Relaxed structures from a DFT study of Sb on Ga's site at the coherent twin boundary on (111) in GaAs (F-43m); a rotation twin

They can include metastable forms, forms that only their symmetry keeps from distorting, and reference structures, such as a clean host or a free molecule. Many lattices were held, and may come from another functional. Learned potentials proposed many of the starting structures, and made any amorphous part.

A periodic cell with the fault and a point defect at one site (120 As, 119 Ga and 1 Sb atoms), relaxed in r2SCAN:
240
Lattice="12.0318 -6.9465 0 0 13.8931 0 0 0 32.7749" pbc="T T T"
As 10.017 -3.467 2.424
As 0 0.003 2.431
As 4.008 0.008 2.438
As 8.017 0.003 2.431
As 12.021 0.005 2.423
As 2.008 3.472 2.439
As 6.009 3.472 2.439
As 10.031 3.48 2.423
As 4.009 6.946 2.431
As 8.028 6.952 2.423
As 2.004 10.413 2.423
As 6.012 10.413 2.424
Ga 8.019 -4.629 3.248
Ga 12.021 -4.622 3.234
Ga 6.011 -1.167 3.234
Ga 10.022 -1.154 3.25
Ga 8.028 2.325 3.234
Ga 12.029 2.317 3.248
Ga 1.992 5.795 3.233
Ga 6.025 5.794 3.233
Ga 10.028 5.792 3.25
Ga 4.008 9.26 3.25
Ga 2.006 12.726 3.234
Ga 4.009 2.318 3.287
As 8.018 -4.63 5.702
As 12.009 -4.619 5.683
As 6.014 -1.18 5.683
As 10.02 -1.154 5.706
As 8.04 2.327 5.683
As 12.029 2.317 5.701
As 1.982 5.803 5.682
As 6.033 5.802 5.682
As 10.029 5.793 5.706
As 4.008 9.258 5.706
As 2.002 12.713 5.682
As 4.008 2.318 5.756
Ga 10.02 -5.786 6.53
Ga 8.02 -2.318 6.53
Ga 12.026 -2.312 6.524
Ga 1.956 1.132 6.473
Ga 6.06 1.132 6.473
Ga 10.029 1.16 6.53
Ga 8.023 4.634 6.523
Ga 12.029 4.628 6.53
Ga 4.008 4.689 6.472
Ga 2 8.109 6.53
Ga 6.017 8.108 6.53
Ga 4.009 11.574 6.523
As 1.746 1.009 8.898
As 6.271 1.009 8.898
As 4.008 4.937 8.896
As 4.009 -2.314 8.997
As 8.046 -2.343 8.999
As 10.062 1.15 9
As -0.001 4.631 8.997
As 8.019 4.631 8.996
As 12.004 4.604 8.999
As 1.991 8.144 8.999
As 6.027 8.143 9
As 9.988 8.097 8.999
Ga 8.021 -4.629 9.831
Ga 11.958 -4.625 9.83
Ga 6.046 -1.223 9.83
Ga 10.025 -1.157 9.822
Sb 4.009 2.321 9.761
Ga 8.092 2.322 9.83
Ga 12.03 2.317 9.831
Ga 10.025 5.789 9.821
Ga 1.961 5.852 9.83
Ga 6.057 5.851 9.83
Ga 4.009 9.263 9.821
Ga 1.973 12.67 9.83
As 8.02 -4.631 12.288
As 12.026 -4.632 12.284
As 6.019 -1.161 12.284
As 10.028 -1.159 12.28
As 8.024 2.315 12.284
As 12.03 2.316 12.289
As 2.003 5.794 12.284
As 6.016 5.794 12.284
As 10.023 5.787 12.279
As 4.01 9.266 12.279
As 2.001 12.732 12.284
As 4.009 2.315 12.495
Ga 10.022 -3.472 13.108
Ga 4.009 -0.04 13.145
Ga 8.025 -0.003 13.102
Ga 12.028 0.003 13.108
Ga 1.969 3.493 13.145
Ga 6.048 3.493 13.146
Ga 10.028 3.475 13.108
Ga 8.023 6.948 13.108
Ga 12.026 6.944 13.102
Ga 4.009 6.953 13.102
Ga 2.004 10.416 13.108
Ga 6.015 10.416 13.108
As 10.024 -3.471 15.563
As 4.009 -0.02 15.59
As 8.021 0 15.558
As 12.028 0 15.564
As 1.987 3.483 15.59
As 6.032 3.483 15.591
As 10.026 3.476 15.564
As 4.009 6.948 15.558
As 8.023 6.947 15.564
As 12.03 6.946 15.558
As 2.006 10.417 15.564
As 6.014 10.418 15.563
Ga 10.026 -5.787 16.379
Ga 8.018 -2.316 16.379
Ga 12.016 -2.307 16.403
Ga 2.001 1.156 16.381
Ga 6.017 1.156 16.381
Ga 10.024 1.16 16.379
Ga 4.009 4.634 16.381
Ga 8.033 4.639 16.403
Ga 2.002 8.103 16.379
Ga 6.016 8.103 16.379
Ga 0.001 11.577 16.379
Ga 4.01 11.561 16.402
As 10.026 -5.788 18.834
As 8.019 -2.315 18.834
As 2.002 1.157 18.836
As 6.016 1.157 18.836
As 10.024 1.158 18.834
As 4.009 4.633 18.836
As 2.004 8.103 18.835
As 6.015 8.103 18.834
As -0.001 11.578 18.834
As 12.023 -2.311 18.852
As 8.027 4.635 18.852
As 4.009 11.569 18.851
Ga 8.019 -4.631 19.651
Ga 12.029 -4.631 19.655
Ga 6.014 -1.159 19.655
Ga 10.019 -1.154 19.661
Ga 4.009 2.315 19.65
Ga 8.02 2.315 19.655
Ga 12.03 2.315 19.651
Ga 2.003 5.79 19.655
Ga 6.014 5.789 19.655
Ga 10.031 5.792 19.659
Ga 4.009 9.254 19.66
Ga 2.003 12.734 19.654
As 8.019 -4.63 22.104
As 12.03 -4.632 22.107
As 2.003 -1.158 22.107
As 6.015 -1.158 22.107
As 10.022 -1.156 22.111
As 4.009 2.316 22.103
As 8.019 2.315 22.107
As 12.03 2.315 22.104
As 2.004 5.789 22.107
As 6.014 5.789 22.107
As 10.027 5.791 22.11
As 4.009 9.258 22.111
Ga 10.024 -3.473 22.928
Ga -0.001 0 22.932
Ga 4.008 0 22.927
Ga 8.017 0.001 22.933
Ga 12.029 0 22.929
Ga 2.003 3.473 22.927
Ga 6.014 3.473 22.927
Ga 10.025 3.473 22.928
Ga 4.009 6.944 22.933
Ga 8.019 6.947 22.928
Ga 2.003 10.419 22.928
Ga 6.014 10.419 22.929
As 6.014 -3.472 25.395
As 10.025 -3.473 25.395
As -0.001 0.001 25.398
As 4.009 0.001 25.394
As 8.019 0.001 25.399
As 2.005 3.474 25.394
As 6.014 3.474 25.394
As 10.025 3.474 25.395
As -0.001 6.947 25.396
As 4.009 6.946 25.399
As 8.02 6.948 25.395
As 2.004 10.421 25.395
Ga 8.02 -4.63 26.214
Ga 2.005 -1.156 26.214
Ga 6.014 -1.157 26.214
Ga 10.026 -1.157 26.214
Ga 0 2.317 26.214
Ga 4.01 2.316 26.214
Ga 8.019 2.317 26.214
Ga 2.004 5.788 26.214
Ga 6.016 5.789 26.214
Ga 10.025 5.789 26.214
Ga -0.001 9.263 26.213
Ga 4.009 9.263 26.214
As 8.02 -4.63 28.665
As 2.005 -1.156 28.665
As 6.013 -1.156 28.666
As 10.026 -1.157 28.666
As -0.001 2.318 28.665
As 4.009 2.316 28.666
As 8.019 2.317 28.666
As 12.03 2.317 28.665
As 2.004 5.788 28.666
As 6.014 5.789 28.665
As 10.024 5.789 28.666
As 4.009 9.264 28.666
Ga 10.027 -5.787 29.479
Ga 4.009 -2.314 29.484
Ga 8.019 -2.313 29.479
Ga 2.004 1.159 29.483
Ga 6.014 1.16 29.483
Ga 10.024 1.159 29.479
Ga 0 4.632 29.485
Ga 4.01 4.632 29.483
Ga 8.019 4.632 29.484
Ga 2.004 8.104 29.479
Ga 6.014 8.105 29.479
Ga 0 11.58 29.479
As 10.027 -5.786 31.932
As 4.009 -2.312 31.938
As 8.017 -2.313 31.932
As 2.004 1.159 31.937
As 6.014 1.16 31.937
As 10.022 1.161 31.932
As 0 4.631 31.939
As 4.009 4.632 31.937
As 8.018 4.631 31.938
As 2.004 8.103 31.932
As 6.015 8.103 31.932
As 0.001 11.58 31.932
Ga 10.021 -3.469 32.746
Ga 12.027 0.003 32.746
Ga 10.028 3.477 32.746
Ga 8.024 6.95 32.746
Ga 2.004 10.417 32.746
Ga 6.014 10.417 32.746
Ga 12.03 -6.945 32.753
Ga 4.009 0.005 32.758
Ga 8.019 0.002 32.752
Ga 2.007 3.473 32.758
Ga 6.012 3.473 32.758
Ga 4.009 6.948 32.752

A periodic cell with the fault and a point defect at one site (120 As, 119 Ga and 1 Sb atoms), relaxed in r2SCAN:
240
Lattice="12.0318 -6.9465 0 0 13.8931 0 0 0 32.7749" pbc="T T T"
Ga 2.006 3.473 0.097
As 3.94 -0.243 2.302
As 6.193 3.657 2.303
As 12.009 -6.91 2.435
As 10.064 -3.467 2.438
As 8.007 0.009 2.434
As 10.11 3.479 2.424
As 0.013 6.913 2.438
As 3.968 6.948 2.435
As 8.046 6.954 2.431
As 6.053 10.346 2.423
As 2.013 10.395 2.431
As 2.232 3.343 2.526
Ga 6.024 -1.245 3.228
Ga 10.021 -1.154 3.246
Ga 0.102 2.381 3.218
Ga 8.103 2.354 3.228
Ga 1.999 5.67 3.218
Ga 8.079 -4.639 3.253
Ga 10.038 5.789 3.256
Ga 6.003 5.9 3.265
Ga 0.037 9.219 3.254
Ga 4.018 9.253 3.256
Ga 1.904 12.691 3.265
Sb 4.944 1.777 3.632
As 8.006 -4.62 5.709
As 11.993 -4.611 5.689
As 5.993 -1.143 5.705
As 10.01 -1.147 5.708
As 7.998 2.329 5.705
As 12.015 2.325 5.709
As 1.969 5.814 5.69
As 6.008 5.801 5.718
As 10.014 5.8 5.712
As 3.995 9.268 5.712
As 1.992 12.737 5.718
As 3.924 2.367 5.971
Ga 10.007 -5.774 6.534
Ga 4.006 -2.313 6.543
Ga 8.003 -2.303 6.534
Ga 12.018 -2.306 6.544
Ga 10.008 1.169 6.534
Ga 8.017 4.636 6.543
Ga 12.014 4.637 6.538
Ga 1.983 8.116 6.535
Ga 6.004 8.119 6.538
Ga 1.892 1.143 6.583
Ga 6.01 1.162 6.622
Ga 3.968 4.739 6.583
As 10.016 -5.783 9.007
As 4 -2.307 9.013
As 8.012 -2.309 9.006
As 12.022 -2.309 9.014
As 1.981 1.155 9.042
As 10.018 1.164 9.007
As 8.009 4.637 9.013
As 12.018 4.634 9.009
As 4.001 4.655 9.042
As 1.996 8.112 9.007
As 6.007 8.115 9.009
As 6.025 1.153 9.076
Ga 8.013 -4.624 9.828
Ga 12.011 -4.621 9.845
Ga 10.016 -1.151 9.83
Ga 4.001 2.322 9.836
Ga 12.022 2.319 9.829
Ga 1.986 5.803 9.844
Ga 6.014 5.806 9.845
Ga 10.016 5.796 9.83
Ga 4 9.269 9.83
Ga 1.989 12.729 9.844
Ga 6.01 -1.17 9.854
Ga 8.029 2.327 9.854
As 8.013 -4.625 12.284
As 12.019 -4.624 12.295
As 6.008 -1.16 12.302
As 10.018 -1.152 12.285
As 3.998 2.323 12.29
As 8.02 2.324 12.302
As 12.024 2.321 12.284
As 1.993 5.797 12.294
As 6.012 5.797 12.295
As 10.02 5.795 12.285
As 4.003 9.267 12.284
As 1.997 12.736 12.294
Ga 12.023 -6.942 13.105
Ga 10.013 -3.466 13.107
Ga 4.001 0.005 13.105
Ga 8.015 0.004 13.107
Ga 12.02 0.007 13.107
Ga 1.993 3.481 13.108
Ga 6.008 3.479 13.106
Ga 10.024 3.482 13.11
Ga 4.003 6.953 13.104
Ga 8.018 6.954 13.107
Ga 1.997 10.42 13.107
Ga 6.008 10.418 13.111
As 12.025 -6.942 15.559
As 10.017 -3.468 15.56
As 4.003 0.005 15.559
As 8.015 0.004 15.561
As 12.023 0.006 15.56
As 1.997 3.479 15.561
As 6.008 3.478 15.559
As 10.022 3.48 15.563
As 4.003 6.951 15.559
As 8.016 6.952 15.56
As 1.998 10.423 15.56
As 6.009 10.421 15.563
Ga 10.02 -5.784 16.377
Ga 4.004 -2.312 16.375
Ga 8.013 -2.311 16.378
Ga 12.022 -2.31 16.376
Ga 1.997 1.162 16.376
Ga 6.008 1.162 16.376
Ga 10.019 1.163 16.377
Ga 4.003 4.636 16.376
Ga 8.014 4.636 16.376
Ga 12.026 4.636 16.378
Ga 1.998 8.108 16.377
Ga 6.008 8.106 16.378
As 10.022 -5.786 18.831
As 4.006 -2.313 18.829
As 8.016 -2.313 18.831
As 12.026 -2.313 18.829
As 2 1.161 18.83
As 6.011 1.16 18.83
As 10.021 1.161 18.831
As 4.005 4.634 18.83
As 8.016 4.633 18.829
As 12.027 4.634 18.831
As 2.001 8.107 18.83
As 6.011 8.105 18.831
Ga 8.016 -4.629 19.646
Ga 12.027 -4.628 19.646
Ga 2.001 -1.155 19.646
Ga 6.01 -1.156 19.647
Ga 10.021 -1.155 19.646
Ga 4.006 2.318 19.646
Ga 8.016 2.318 19.646
Ga 12.027 2.318 19.646
Ga 1.999 5.791 19.646
Ga 6.011 5.79 19.647
Ga 10.021 5.791 19.646
Ga 4.006 9.265 19.646
As 8.018 -4.63 22.098
As 12.028 -4.629 22.097
As 2.004 -1.156 22.098
As 6.013 -1.157 22.099
As 10.024 -1.156 22.098
As 4.008 2.317 22.098
As 8.018 2.316 22.099
As 12.029 2.317 22.098
As 2.001 5.789 22.097
As 6.013 5.789 22.098
As 10.023 5.79 22.099
As 4.007 9.263 22.099
Ga 12.03 -6.945 22.917
Ga 6.013 -3.473 22.921
Ga 10.022 -3.472 22.92
Ga 4.008 0.001 22.921
Ga 8.019 0 22.921
Ga 12.028 0.001 22.921
Ga 2.002 3.474 22.921
Ga 6.013 3.473 22.922
Ga 10.023 3.474 22.921
Ga 4.007 6.946 22.917
Ga 8.018 6.948 22.921
Ga 2.002 10.421 22.921
As 10.024 -3.472 25.387
As 0.004 0.003 25.383
As 4.011 0 25.387
As 8.023 -0.002 25.388
As 12.03 0 25.387
As 2.005 3.473 25.387
As 6.016 3.472 25.388
As 10.027 3.474 25.387
As 4.01 6.941 25.383
As 8.021 6.947 25.388
As 2.004 10.42 25.387
As 6.015 10.419 25.388
Ga 8.021 -4.631 26.208
Ga 12.03 -4.629 26.204
Ga 2.007 -1.157 26.206
Ga 6.018 -1.158 26.205
Ga 10.028 -1.159 26.212
Ga 4.01 2.316 26.207
Ga 8.023 2.314 26.205
Ga 2.003 5.789 26.205
Ga 6.016 5.787 26.206
Ga 10.032 5.793 26.198
Ga 0 9.262 26.207
Ga 4.01 9.256 26.198
As 10.039 5.796 28.648
As 4.01 9.246 28.647
As 8.022 -4.632 28.661
As 12.028 -4.628 28.655
As 2.011 -1.156 28.657
As 6.019 -1.161 28.656
As 10.033 -1.162 28.666
As 4.008 2.316 28.659
As 8.025 2.313 28.656
As 2 5.789 28.655
As 6.017 5.782 28.657
As 0 9.261 28.66
Ga 10.029 -5.786 29.479
Ga 8.024 -2.316 29.478
Ga 1.999 1.163 29.473
Ga 6.017 1.157 29.467
Ga 10.029 1.154 29.478
Ga 0.007 4.627 29.494
Ga 4.002 4.633 29.473
Ga 8.039 4.636 29.452
Ga 2.004 8.1 29.479
Ga 6.018 8.097 29.47
Ga 0.007 11.578 29.47
Ga 4.015 11.559 29.452
As 10.033 -5.784 31.935
As 8.026 -2.317 31.934
As 1.985 1.187 31.923
As 6.02 1.155 31.924
As 10.031 1.154 31.934
As 0.02 4.619 31.949
As 3.976 4.634 31.924
As 8.05 4.641 31.903
As 2.004 8.096 31.935
As 6.018 8.096 31.925
As 4.016 11.548 31.902
As 0.008 11.579 31.925
Ga 3.983 -0.011 32.639
Ga 6.012 3.503 32.64
Ga 10.043 3.469 32.743
Ga 8.028 6.951 32.745
Ga 2.006 10.412 32.745
Ga 6.027 10.408 32.743
Ga 10.037 -3.466 32.759
Ga 0.005 -0.003 32.753
Ga 8.028 -0.004 32.754
Ga -0.001 6.934 32.759
Ga 4.016 6.944 32.753

A periodic cell with the fault and a point defect at one site (120 As, 119 Ga and 1 Sb atoms), relaxed in r2SCAN:
240
Lattice="12.0318 -6.9465 0 0 13.8931 0 0 0 32.7749" pbc="T T T"
As 4.007 -0.259 2.335
As 1.774 3.602 2.333
As 6.251 3.608 2.327
As 9.991 -3.462 2.434
As -0.001 -0.001 2.438
As 8.017 0 2.437
As 12.004 0.022 2.432
As 10.06 3.483 2.433
As 4.009 6.943 2.438
As 8.047 6.971 2.433
As 1.998 10.384 2.434
As 6.02 10.385 2.432
Ga 8.018 -4.63 3.258
Ga 11.964 -4.634 3.263
Ga 6.045 -1.213 3.261
Ga 10.023 -1.156 3.262
Sb 4.014 2.32 3.258
Ga 8.087 2.313 3.26
Ga 1.972 5.842 3.261
Ga 6.047 5.846 3.26
Ga 10.027 5.789 3.261
Ga 0 9.26 3.258
Ga 4.01 9.258 3.262
Ga 1.969 12.679 3.263
As 2.006 -1.16 5.719
As 6.012 -1.16 5.719
As 10.023 -1.157 5.719
As -0.001 2.317 5.719
As 8.021 2.317 5.718
As 2.001 5.785 5.719
As 6.018 5.787 5.718
As 10.028 5.789 5.718
As -0.001 9.261 5.716
As 4.01 9.258 5.718
As 8.02 9.261 5.715
As 4.011 2.315 6.003
Ga 10.024 -5.788 6.544
Ga 8.019 -2.319 6.544
Ga 10.028 1.16 6.545
Ga 8.024 4.632 6.549
Ga 2.002 8.103 6.544
Ga 6.019 8.104 6.545
Ga 0 11.574 6.545
Ga 4.009 11.572 6.55
Ga 12.027 -2.315 6.55
Ga 1.969 1.136 6.604
Ga 6.054 1.135 6.604
Ga 4.01 4.675 6.604
As 4.01 -2.313 9.02
As 8.022 -2.319 9.014
As 10.029 1.155 9.014
As 0.002 4.628 9.02
As 8.018 4.628 9.02
As 12.029 4.628 9.014
As 2.004 8.105 9.014
As 6.016 8.106 9.014
As 10.022 8.102 9.014
As 1.982 1.143 9.059
As 6.039 1.143 9.06
As 4.01 4.657 9.059
Ga 10.026 -1.161 9.834
Ga 4.01 2.314 9.819
Ga 10.024 5.787 9.834
Ga -0.001 9.261 9.834
Ga 4.009 9.262 9.834
Ga 8.02 9.261 9.834
Ga 12.016 -4.632 9.856
Ga 6.021 -1.173 9.856
Ga 8.036 2.316 9.856
Ga 1.995 5.799 9.856
Ga 6.024 5.8 9.856
Ga 1.998 12.721 9.856
As 8.021 -4.632 12.288
As 12.025 -4.628 12.303
As 6.015 -1.166 12.303
As 10.025 -1.158 12.288
As 4.012 2.315 12.281
As 8.028 2.318 12.303
As 1.999 5.791 12.303
As 6.023 5.791 12.303
As 10.028 5.789 12.288
As 0 9.26 12.288
As 4.011 9.26 12.288
As 2.006 12.727 12.303
Ga 10.02 -3.471 13.112
Ga 4.01 0.002 13.106
Ga 8.021 -0.002 13.107
Ga 12.026 0.001 13.112
Ga 2.007 3.47 13.106
Ga 6.014 3.471 13.107
Ga 10.032 3.476 13.112
Ga 4.01 6.946 13.107
Ga 8.027 6.949 13.112
Ga 2.005 10.412 13.112
Ga 6.015 10.413 13.111
Ga 0 13.892 13.108
As 10.023 -3.473 15.564
As 0 -0.001 15.561
As 4.01 0 15.559
As 8.02 -0.001 15.561
As 12.028 0.001 15.564
As 2.006 3.473 15.559
As 6.016 3.472 15.56
As 10.03 3.473 15.564
As 4.01 6.946 15.561
As 8.024 6.948 15.564
As 2.004 10.415 15.563
As 6.015 10.415 15.563
Ga 10.028 -5.789 16.379
Ga 8.018 -2.316 16.379
Ga 12.031 -2.316 16.374
Ga 2.005 1.157 16.376
Ga 6.015 1.157 16.376
Ga 10.024 1.157 16.379
Ga 4.01 4.63 16.376
Ga 8.022 4.63 16.374
Ga 2.004 8.101 16.379
Ga 6.015 8.101 16.379
Ga 0.001 11.578 16.379
Ga 4.01 11.576 16.373
As 10.026 -5.789 18.831
As 8.019 -2.316 18.831
As 12.03 -2.316 18.827
As 2.004 1.157 18.829
As 6.015 1.157 18.829
As 10.024 1.157 18.832
As 4.009 4.63 18.829
As 8.02 4.631 18.827
As 2.004 8.103 18.831
As 6.014 8.103 18.832
As 0 11.577 18.831
As 4.009 11.576 18.826
Ga 2.005 -1.159 19.644
Ga 6.012 -1.159 19.644
Ga 10.025 -1.159 19.645
Ga -0.001 2.316 19.643
Ga 4.009 2.315 19.644
Ga 8.019 2.316 19.644
Ga 12.03 2.314 19.644
Ga 2.002 5.786 19.644
Ga 6.015 5.786 19.644
Ga 10.025 5.788 19.645
Ga 4.009 9.262 19.645
Ga 8.019 9.261 19.645
As 12.03 -4.63 22.095
As 6.011 -1.16 22.095
As 10.024 -1.159 22.096
As 4.008 2.314 22.096
As 8.018 2.316 22.095
As 12.029 2.315 22.096
As 2.001 5.786 22.095
As 6.015 5.786 22.095
As 10.024 5.788 22.096
As 4.008 9.261 22.096
As 8.018 9.261 22.096
As 2.005 12.733 22.095
Ga 10.023 -3.475 22.918
Ga -0.001 0 22.909
Ga 4.008 -0.001 22.919
Ga 8.016 0 22.91
Ga 12.029 -0.001 22.918
Ga 2.003 3.472 22.919
Ga 6.012 3.472 22.918
Ga 10.024 3.472 22.918
Ga 4.007 6.943 22.91
Ga 8.018 6.946 22.918
Ga 2.001 10.418 22.918
Ga 6.013 10.418 22.918
As 10.023 -3.474 25.385
As 0.002 0.002 25.373
As 4.008 -0.001 25.386
As 8.014 0.002 25.374
As 12.029 -0.001 25.384
As 2.003 3.472 25.386
As 6.013 3.472 25.385
As 10.025 3.473 25.384
As 4.008 6.94 25.374
As 8.019 6.946 25.384
As 2.002 10.418 25.384
As 6.013 10.418 25.385
Ga 12.029 -4.633 26.2
Ga 6.014 -1.158 26.2
Ga 10.017 -1.154 26.191
Ga 4.009 2.315 26.205
Ga 8.019 2.314 26.2
Ga 12.03 2.314 26.204
Ga 2.004 5.789 26.2
Ga 6.013 5.788 26.2
Ga 10.033 5.793 26.19
Ga 4.008 9.252 26.191
Ga 8.019 9.261 26.204
Ga 2.002 12.735 26.2
As 10.008 -1.15 28.639
As 10.04 5.797 28.638
As 4.008 9.243 28.639
As 12.028 -4.63 28.651
As 6.012 -1.16 28.652
As 4.007 2.314 28.659
As 8.019 2.316 28.651
As 12.029 2.314 28.659
As 2.001 5.787 28.651
As 6.015 5.787 28.651
As 8.019 9.261 28.659
As 2.004 12.733 28.651
Ga 12.01 -2.305 29.442
Ga 8.039 4.641 29.44
Ga 4.008 11.555 29.443
Ga 10.027 -5.787 29.473
Ga 8.015 -2.316 29.473
Ga 2 1.155 29.471
Ga 6.015 1.156 29.471
Ga 10.021 1.159 29.472
Ga 4.008 4.632 29.471
Ga 2.002 8.1 29.473
Ga 6.014 8.099 29.472
Ga 0.001 11.577 29.473
As 10.027 -5.786 31.931
As 8.015 -2.316 31.93
As 12.001 -2.301 31.888
As 1.998 1.154 31.929
As 6.017 1.154 31.928
As 10.022 1.159 31.93
As 4.008 4.634 31.929
As 8.049 4.647 31.886
As 2.002 8.1 31.93
As 6.015 8.1 31.93
As 4.008 11.545 31.889
As 0.002 11.576 31.931
Ga 10.022 -3.471 32.75
Ga 4.008 -0.04 32.686
Ga 12.026 0 32.748
Ga 1.968 3.492 32.685
Ga 6.051 3.493 32.681
Ga 10.028 3.474 32.749
Ga 8.023 6.947 32.748
Ga 2.005 10.415 32.75
Ga 6.013 10.415 32.748
Ga 8.021 -0.002 32.753
Ga 4.009 6.948 32.753
Ga 12.026 6.943 32.754
